Relaxed structures from a DFT study of a vacancy of N in AlN (P63mc)

They can include metastable forms and reference structures, such as a clean host or a free molecule. Learned potentials proposed many of the starting structures, and made any amorphous part.

A periodic cell (Al80N79, charge +1), relaxed in HSE06:
159
Lattice="-12.4285 0 0 6.2142 -5.3817 9.9579 -1.5536 13.4542 0" pbc="T T T"
Al -6.214 1.793 -0.001
Al -3.108 1.793 0
Al -7.765 9.87 -0.001
Al -4.661 9.869 0.004
Al -6.214 12.559 0.005
Al -3.108 12.558 0.005
N -10.876 -0.896 1.899
N -7.767 -0.897 1.899
N -4.66 -0.898 1.902
N -1.554 -0.897 1.902
N -9.321 1.795 1.9
N -6.213 1.793 1.9
N -3.107 1.793 1.9
N -0.001 1.795 1.901
N -10.875 4.485 1.911
N -7.767 4.484 1.898
N -4.661 4.485 1.899
N -1.555 4.484 1.898
N -9.321 7.176 1.91
N -6.215 7.177 1.9
N -3.106 7.177 1.9
N -0.001 7.176 1.911
N -10.875 9.868 1.898
N -7.768 9.866 1.9
N -4.661 9.867 1.902
N -1.553 9.866 1.9
Al -10.875 6.279 2.382
Al -10.875 0.897 2.486
Al -7.766 0.897 2.487
Al -4.661 0.896 2.491
Al -1.556 0.896 2.489
Al -9.312 3.583 2.481
Al -6.211 3.585 2.487
Al -3.111 3.585 2.487
Al -0.01 3.583 2.481
Al -7.759 6.273 2.481
Al -4.661 6.278 2.485
Al -1.563 6.273 2.481
Al -9.322 8.981 2.481
Al -6.213 8.971 2.489
Al -3.108 8.971 2.488
Al 0 8.981 2.481
Al -10.875 11.665 2.486
Al -7.767 11.663 2.489
Al -4.661 11.662 2.493
Al -1.554 11.663 2.488
N -9.322 -1.793 4.388
N -6.217 -1.794 4.391
N -3.108 -1.793 4.393
N 0.002 -1.794 4.389
N -7.768 0.901 4.39
N -4.661 0.897 4.393
N -1.553 0.9 4.391
N 1.553 0.902 4.388
N -9.323 3.6 4.384
N -6.216 3.588 4.389
N -3.106 3.588 4.389
N 0.001 3.599 4.384
N -7.778 6.275 4.384
N -4.661 6.277 4.387
N -1.544 6.274 4.384
N -9.33 8.964 4.384
N -6.217 8.968 4.389
N -3.105 8.968 4.389
N 0.008 8.964 4.383
Al -7.768 -0.895 4.979
Al -4.661 -0.896 4.982
Al -1.554 -0.897 4.98
Al 1.554 -0.895 4.978
Al -9.32 1.788 4.979
Al -6.213 1.793 4.981
Al -3.109 1.792 4.981
Al -0.001 1.788 4.979
Al 1.553 4.436 4.989
Al -7.761 4.481 4.982
Al -4.661 4.482 4.979
Al -1.561 4.481 4.982
Al -9.278 7.201 4.989
Al -6.208 7.179 4.979
Al -3.114 7.179 4.979
Al -0.044 7.201 4.988
Al -7.763 9.872 4.98
Al -4.661 9.868 4.979
Al -1.559 9.872 4.979
Al 1.553 9.876 4.982
N -6.217 -3.591 6.877
N -3.107 -3.59 6.879
N 0.003 -3.591 6.875
N 3.107 -3.588 6.876
N -7.769 -0.896 6.88
N -4.661 -0.898 6.885
N -1.552 -0.897 6.88
N 1.554 -0.895 6.877
N -6.214 1.794 6.884
N -3.107 1.794 6.885
N 0.001 1.799 6.877
N 3.106 1.799 6.877
N -7.768 4.486 6.878
N -4.661 4.485 6.879
N -1.553 4.485 6.878
N 1.554 4.495 6.864
N -9.329 7.171 6.864
N -6.217 7.175 6.875
N -3.104 7.174 6.875
N 0.008 7.171 6.863
Al -6.216 -1.794 7.467
Al -3.106 -1.795 7.467
Al 0.002 -1.794 7.467
Al 3.106 -1.791 7.468
Al -7.769 0.897 7.467
Al -4.661 0.896 7.47
Al -1.552 0.896 7.467
Al 1.554 0.897 7.468
Al -6.212 3.588 7.468
Al -3.109 3.588 7.468
Al -0.006 3.587 7.471
Al 3.113 3.587 7.471
Al -7.763 6.275 7.471
Al -4.661 6.279 7.467
Al -1.558 6.275 7.471
Al 1.553 6.28 7.476
Al -6.214 8.97 7.468
Al -3.107 8.97 7.468
Al 0.002 8.976 7.471
Al 3.104 8.977 7.471
N -4.661 -4.484 9.368
N -1.553 -4.484 9.367
N 1.554 -4.488 9.365
N 4.659 -4.487 9.366
N -6.216 -1.795 9.371
N -3.107 -1.794 9.371
N 0.001 -1.795 9.367
N 3.106 -1.795 9.367
N -4.661 0.898 9.384
N -1.552 0.899 9.371
N 1.553 0.898 9.368
N 4.658 0.898 9.371
N -6.216 3.591 9.371
N -3.106 3.59 9.371
N 0.002 3.591 9.366
N 3.104 3.591 9.366
N -7.771 6.281 9.365
N -4.661 6.281 9.366
N -1.551 6.281 9.365
N 1.553 6.28 9.365
Al -4.661 -0.905 9.943
Al -6.222 1.798 9.943
Al -3.1 1.798 9.943
Al -6.215 -3.591 9.956
Al -3.106 -3.591 9.955
Al -1.55 -0.899 9.953
Al 1.553 -0.898 9.956
Al 4.657 -0.899 9.953
Al 0.003 1.795 9.955
Al 3.104 1.795 9.956
Al -4.661 4.49 9.954
Al 4.658 4.489 9.957
Al -6.214 7.177 9.956
Al -3.107 7.178 9.957

A periodic cell (Al80N79, charge +1), relaxed in HSE06:
159
Lattice="-12.4285 0 0 6.2142 -5.3817 9.9579 -1.5536 13.4542 0" pbc="T T T"
Al -12.429 1.79 0
Al -6.214 1.792 0.001
Al -3.108 1.793 0.002
Al -4.661 4.483 -0.001
Al -6.211 7.177 -0.001
Al -3.111 7.177 -0.001
Al -7.765 9.87 0.001
Al -4.661 9.868 0.006
Al -1.556 9.87 0
Al -12.429 12.559 0
Al -9.321 12.559 0
Al -6.214 12.558 0.007
Al -3.108 12.558 0.006
N -10.876 -0.897 1.9
N -7.767 -0.897 1.901
N -4.66 -0.898 1.904
N -1.554 -0.898 1.903
N -9.321 1.794 1.902
N -6.213 1.792 1.901
N -3.107 1.792 1.901
N -0.001 1.794 1.902
N -10.875 4.484 1.912
N -7.766 4.484 1.9
N -4.66 4.484 1.901
N -1.555 4.484 1.9
N -9.321 7.176 1.912
N -6.215 7.177 1.901
N -3.106 7.176 1.901
N -0.001 7.176 1.912
N -10.875 9.868 1.9
N -7.768 9.866 1.902
N -4.661 9.867 1.904
N -1.553 9.866 1.901
Al -10.875 6.279 2.383
Al -10.875 0.896 2.488
Al -7.765 0.896 2.489
Al -4.661 0.896 2.493
Al -1.556 0.896 2.491
Al -9.311 3.583 2.482
Al -6.211 3.584 2.488
Al -3.111 3.584 2.488
Al -0.01 3.583 2.483
Al -7.759 6.273 2.482
Al -4.661 6.277 2.486
Al -1.563 6.272 2.482
Al -9.322 8.981 2.483
Al -6.213 8.971 2.49
Al -3.108 8.971 2.49
Al 0.001 8.981 2.483
Al -10.875 11.665 2.488
Al -7.767 11.663 2.491
Al -4.661 11.661 2.495
Al -1.554 11.663 2.49
N -9.322 -1.793 4.389
N -6.216 -1.795 4.392
N -3.107 -1.794 4.394
N 0.002 -1.794 4.39
N -7.768 0.9 4.391
N -4.661 0.896 4.394
N -1.553 0.9 4.392
N 1.553 0.901 4.39
N -9.323 3.599 4.386
N -6.216 3.588 4.391
N -3.106 3.587 4.391
N 0.001 3.599 4.386
N -7.777 6.274 4.385
N -4.661 6.276 4.388
N -1.544 6.274 4.385
N -9.33 8.964 4.386
N -6.217 8.968 4.391
N -3.105 8.968 4.39
N 0.008 8.964 4.385
Al -7.768 -0.895 4.98
Al -4.661 -0.897 4.983
Al -1.554 -0.897 4.981
Al 1.554 -0.895 4.98
Al -9.32 1.787 4.98
Al -6.213 1.793 4.982
Al -3.109 1.792 4.983
Al -0.001 1.787 4.981
Al 1.554 4.435 4.99
Al -7.761 4.481 4.984
Al -4.661 4.482 4.98
Al -1.561 4.48 4.984
Al -9.278 7.201 4.99
Al -6.208 7.178 4.98
Al -3.114 7.178 4.98
Al -0.044 7.201 4.99
Al -7.762 9.871 4.981
Al -4.661 9.867 4.981
Al -1.559 9.872 4.98
Al 1.553 9.875 4.983
N -6.217 -3.591 6.879
N -3.107 -3.59 6.88
N 0.003 -3.591 6.877
N 3.107 -3.588 6.878
N -7.769 -0.897 6.881
N -4.661 -0.898 6.886
N -1.552 -0.897 6.882
N 1.554 -0.896 6.879
N -6.214 1.794 6.886
N -3.107 1.793 6.886
N 0.001 1.798 6.879
N 3.106 1.798 6.878
N -7.768 4.485 6.879
N -4.66 4.485 6.881
N -1.553 4.485 6.879
N 1.554 4.495 6.866
N -9.329 7.171 6.866
N -6.217 7.174 6.877
N -3.104 7.174 6.877
N 0.008 7.17 6.865
Al -6.216 -1.795 7.469
Al -3.105 -1.796 7.468
Al 0.002 -1.794 7.469
Al 3.106 -1.791 7.47
Al -7.769 0.897 7.468
Al -4.661 0.896 7.471
Al -1.552 0.896 7.468
Al 1.554 0.897 7.469
Al -6.212 3.588 7.47
Al -3.109 3.588 7.47
Al -0.006 3.587 7.472
Al 3.113 3.587 7.472
Al -7.763 6.275 7.472
Al -4.66 6.279 7.469
Al -1.558 6.274 7.472
Al 1.554 6.279 7.478
Al -6.214 8.97 7.47
Al -3.107 8.97 7.47
Al 0.002 8.976 7.472
Al 3.105 8.976 7.473
N -4.661 -4.484 9.369
N -1.552 -4.485 9.369
N 1.554 -4.488 9.367
N 4.659 -4.488 9.367
N -6.216 -1.796 9.372
N -3.107 -1.795 9.373
N 0.001 -1.796 9.368
N 3.106 -1.796 9.369
N -4.661 0.897 9.385
N -1.552 0.898 9.372
N 1.554 0.897 9.369
N 4.659 0.898 9.372
N -6.216 3.59 9.373
N -3.106 3.59 9.373
N 0.003 3.591 9.368
N 3.104 3.591 9.368
N -7.771 6.281 9.367
N -4.661 6.281 9.368
N -1.551 6.281 9.367
N 1.553 6.279 9.367
Al -4.661 -0.906 9.944
Al -6.222 1.798 9.945
Al -3.1 1.798 9.945
Al -3.106 -3.591 9.957
Al -1.55 -0.9 9.954
Al 4.657 -0.899 9.955
Al -4.661 4.49 9.955

A periodic cell (Al80N79, net moment 1 μB), relaxed in HSE06:
159
Lattice="-12.4285 0 0 6.2142 -5.3817 9.9579 -1.5536 13.4542 0" pbc="T T T"
Al -9.324 1.8 0.007
Al -6.215 1.796 0.005
Al -10.873 4.496 0.006
Al -4.658 4.483 0.001
Al -1.552 4.484 0.001
Al -12.417 7.173 0.005
Al -3.1 7.174 0.003
Al -7.768 9.87 0.002
Al -1.547 9.866 0.004
Al -9.327 12.561 0.005
Al -3.108 12.554 0.001
N -9.262 7.21 1.837
N -10.875 -0.896 1.899
N -7.771 -0.89 1.906
N -4.656 -0.893 1.899
N -1.546 -0.9 1.901
N -9.327 1.811 1.911
N -6.216 1.796 1.905
N -3.102 1.793 1.901
N 0.001 1.797 1.894
N -10.875 4.517 1.922
N -7.77 4.487 1.9
N -4.659 4.483 1.902
N -1.553 4.483 1.899
N -6.196 7.178 1.897
N -3.095 7.174 1.9
N 0.029 7.162 1.92
N -10.872 9.866 1.9
N -7.757 9.88 1.9
N -4.651 9.867 1.898
N -1.536 9.858 1.909
Al -10.877 0.899 2.49
Al -7.774 0.906 2.494
Al -4.659 0.9 2.488
Al -1.55 0.895 2.49
Al -9.33 3.61 2.509
Al -6.217 3.59 2.49
Al -3.105 3.587 2.492
Al -0.001 3.592 2.489
Al -10.792 6.329 2.479
Al -7.75 6.284 2.473
Al -4.65 6.279 2.49
Al -1.544 6.274 2.491
Al -9.308 8.983 2.475
Al -6.206 8.973 2.484
Al -3.099 8.967 2.489
Al 0.017 8.953 2.508
Al -10.876 11.66 2.49
Al -7.765 11.67 2.489
Al -4.658 11.66 2.487
Al -1.547 11.654 2.493
N -9.325 -1.803 4.391
N -6.215 -1.782 4.39
N -3.108 -1.796 4.388
N 0.009 -1.814 4.393
N -7.783 0.911 4.394
N -4.665 0.9 4.39
N -1.557 0.882 4.391
N 1.551 0.893 4.391
N -9.374 3.639 4.412
N -6.23 3.591 4.39
N -3.114 3.585 4.393
N -0.025 3.557 4.38
N -7.752 6.28 4.375
N -4.665 6.279 4.39
N -1.584 6.271 4.381
N 0.022 8.901 4.411
N -9.308 8.991 4.377
N -6.21 8.974 4.387
N -3.104 8.967 4.391
Al -9.325 7.179 4.888
Al -7.774 -0.892 4.978
Al -4.659 -0.894 4.977
Al -1.55 -0.912 4.977
Al 1.555 -0.902 4.981
Al -9.34 1.816 4.983
Al -6.22 1.797 4.978
Al -3.108 1.791 4.977
Al -0.005 1.778 4.979
Al -7.784 4.493 4.981
Al -4.669 4.484 4.976
Al -1.554 4.484 4.981
Al 1.457 4.527 5.029
Al -0.001 7.07 5.025
Al -6.211 7.182 4.977
Al -3.117 7.176 4.981
Al -1.539 9.838 4.984
Al -7.758 9.877 4.977
Al -4.656 9.867 4.979
Al 1.555 9.853 4.98
N -9.35 7.159 6.816
N -6.216 -3.591 6.878
N -3.108 -3.589 6.88
N -0.001 -3.59 6.883
N 3.105 -3.589 6.879
N -7.767 -0.898 6.88
N -4.661 -0.899 6.878
N -1.554 -0.905 6.876
N 1.554 -0.9 6.881
N -6.214 1.794 6.879
N -3.106 1.792 6.879
N 0.001 1.788 6.878
N 3.109 1.791 6.883
N -7.771 4.482 6.88
N -4.668 4.486 6.876
N -1.554 4.485 6.882
N 1.552 4.46 6.924
N -6.224 7.177 6.878
N -3.116 7.175 6.883
N -0.02 7.184 6.92
Al -7.784 6.277 7.45
Al 3.1 8.958 7.448
Al -6.214 -1.795 7.469
Al -3.109 -1.795 7.47
Al 0 -1.797 7.468
Al 3.109 -1.796 7.468
Al -7.766 0.896 7.469
Al -4.661 0.896 7.463
Al -1.55 0.889 7.458
Al 1.555 0.895 7.47
Al -6.216 3.587 7.469
Al -3.111 3.592 7.457
Al -0.01 3.577 7.483
Al 3.112 3.579 7.48
Al -4.67 6.279 7.469
Al -1.568 6.276 7.484
Al 1.536 6.268 7.46
Al -6.216 8.97 7.469
Al -3.109 8.969 7.473
Al -0.004 8.975 7.478
N -4.66 -4.483 9.369
N -1.557 -4.48 9.375
N 1.554 -4.478 9.377
N 4.661 -4.492 9.354
N -6.209 -1.791 9.372
N -3.111 -1.789 9.373
N 0.001 -1.794 9.37
N 3.111 -1.795 9.369
N -4.652 0.901 9.364
N -1.54 0.891 9.353
N 1.561 0.896 9.37
N 4.67 0.898 9.373
N -6.211 3.585 9.372
N -3.106 3.602 9.353
N -0.003 3.586 9.378
N 3.116 3.585 9.379
N -7.774 6.279 9.357
N -4.665 6.281 9.37
N -1.559 6.282 9.38
N 1.555 6.28 9.366
Al -3.087 1.805 9.915
Al -6.215 -3.589 9.952
Al 3.111 -3.589 9.957
Al -1.553 -0.897 9.956
Al 0.007 1.791 9.957
Al -4.66 4.486 9.956
Al 1.558 4.484 9.954
Al -6.22 7.177 9.954
Al 0.001 7.178 9.955

A periodic cell (Al80N79, charge -1), relaxed in HSE06:
159
Lattice="-12.4285 0 0 6.2142 -5.3817 9.9579 -1.5536 13.4542 0" pbc="T T T"
Al -12.446 1.792 0.004
Al -9.353 1.794 0.039
Al -10.882 4.484 -0.001
Al -7.788 4.509 0.04
Al -4.655 4.508 0.025
Al -6.212 7.178 0.005
Al -9.333 12.546 0.018
Al -12.432 12.557 0.003
Al -3.106 12.555 0
N -10.879 -0.908 1.905
N -7.767 -0.912 1.921
N -4.658 -0.888 1.874
N -1.544 -0.907 1.901
N -9.344 1.792 1.936
N -6.215 1.796 1.891
N -3.118 1.788 1.877
N -0.006 1.788 1.906
N -10.879 4.479 1.901
N -7.784 4.493 1.935
N -4.643 4.501 1.929
N -1.552 4.48 1.899
N 0.005 7.147 1.858
N -9.318 7.178 1.897
N -6.204 7.175 1.907
N -3.096 7.185 1.899
N -10.847 9.875 1.859
N -7.752 9.866 1.895
N -4.644 9.866 1.899
N -1.536 9.858 1.874
Al 0.036 8.949 2.407
Al -10.889 0.879 2.512
Al -7.768 0.894 2.475
Al -4.67 0.9 2.481
Al -1.563 0.89 2.481
Al -9.331 3.585 2.508
Al -6.21 3.591 2.474
Al -3.103 3.581 2.488
Al -0.002 3.583 2.492
Al -10.871 6.275 2.483
Al -7.763 6.287 2.5
Al -4.642 6.293 2.509
Al -1.549 6.279 2.484
Al -9.311 8.974 2.482
Al -6.199 8.972 2.489
Al -3.081 8.979 2.502
Al -1.55 11.635 2.507
Al -10.877 11.653 2.494
Al -7.758 11.66 2.486
Al -4.661 11.664 2.481
N 0.114 8.904 4.248
N -9.326 -1.802 4.393
N -6.206 -1.795 4.389
N -3.108 -1.793 4.379
N -0.002 -1.847 4.41
N -7.766 0.892 4.386
N -4.659 0.895 4.386
N -1.555 0.889 4.38
N 1.54 0.862 4.415
N -9.32 3.572 4.405
N -6.203 3.592 4.387
N -3.098 3.584 4.39
N 0.003 3.579 4.393
N -7.751 6.279 4.397
N -4.631 6.301 4.412
N -1.545 6.281 4.385
N 1.576 6.255 4.38
N -9.289 8.965 4.379
N -6.194 8.972 4.384
N -3.062 8.993 4.402
Al -7.77 -0.906 4.973
Al -4.654 -0.9 4.985
Al -1.547 -0.915 4.984
Al 1.528 -0.948 5.022
Al -9.329 1.77 4.979
Al -6.214 1.794 4.97
Al -3.104 1.789 4.977
Al -0.007 1.781 4.986
Al -7.762 4.479 4.974
Al -4.648 4.498 4.974
Al -1.548 4.49 4.979
Al 1.559 4.474 4.984
Al -9.311 7.173 4.973
Al -6.198 7.184 4.985
Al -3.071 7.22 5.017
Al 0.024 7.167 4.959
Al -1.395 9.768 5.017
Al -7.748 9.864 4.98
Al -4.634 9.869 4.983
Al 1.572 9.85 4.96
N -6.218 -3.592 6.88
N -3.159 -3.581 6.868
N 3.145 -3.594 6.862
N 1.474 -0.973 6.924
N -7.785 -0.905 6.876
N -4.668 -0.897 6.885
N -1.593 -0.844 6.869
N -6.217 1.796 6.875
N -3.116 1.813 6.876
N -0.007 1.798 6.886
N 3.088 1.763 6.88
N -7.765 4.475 6.875
N -4.649 4.517 6.878
N -1.552 4.502 6.879
N 1.563 4.471 6.881
N 0.033 7.133 6.861
N -9.309 7.166 6.873
N -6.21 7.179 6.882
N -3.073 7.28 6.918
Al -0.056 8.994 7.28
Al -6.223 -1.798 7.464
Al -3.095 -1.801 7.479
Al 3.079 -1.814 7.467
Al -7.775 0.887 7.459
Al -4.659 0.896 7.459
Al -1.565 0.915 7.474
Al 1.525 0.854 7.475
Al -6.202 3.596 7.456
Al -3.103 3.605 7.46
Al 0.002 3.593 7.468
Al 3.108 3.566 7.459
Al -7.758 6.273 7.461
Al -4.631 6.33 7.467
Al -1.546 6.311 7.466
Al 1.57 6.269 7.467
Al -6.223 8.97 7.474
Al 3.11 8.959 7.467
Al -0.164 -1.899 7.575
Al -3.08 9.171 7.565
N 1.505 -4.46 9.268
N -4.682 -4.484 9.378
N 4.646 -4.488 9.37
N -6.222 -1.796 9.369
N -3.114 -1.792 9.39
N 3.098 -1.789 9.371
N -4.656 0.895 9.359
N -1.561 0.913 9.378
N 1.557 0.91 9.374
N 4.655 0.892 9.357
N -6.207 3.585 9.357
N -3.099 3.593 9.358
N 0.005 3.591 9.37
N 3.111 3.589 9.358
N -7.768 6.279 9.36
N -4.667 6.282 9.363
N -1.559 6.282 9.368
N 1.553 6.283 9.368
N -1.613 -4.509 9.47
N -0.006 -1.721 9.48
Al -0.042 -3.56 9.911
Al 3.07 -3.592 9.918
Al -6.215 1.782 9.93
Al -4.651 4.493 9.931
Al 4.664 4.485 9.941
Al -0.011 7.204 9.917
Al 4.654 -0.901 9.954
Al -3.111 1.804 9.955
Al 3.11 1.8 9.955
Al -1.546 4.492 9.953
Al 1.559 4.488 9.956
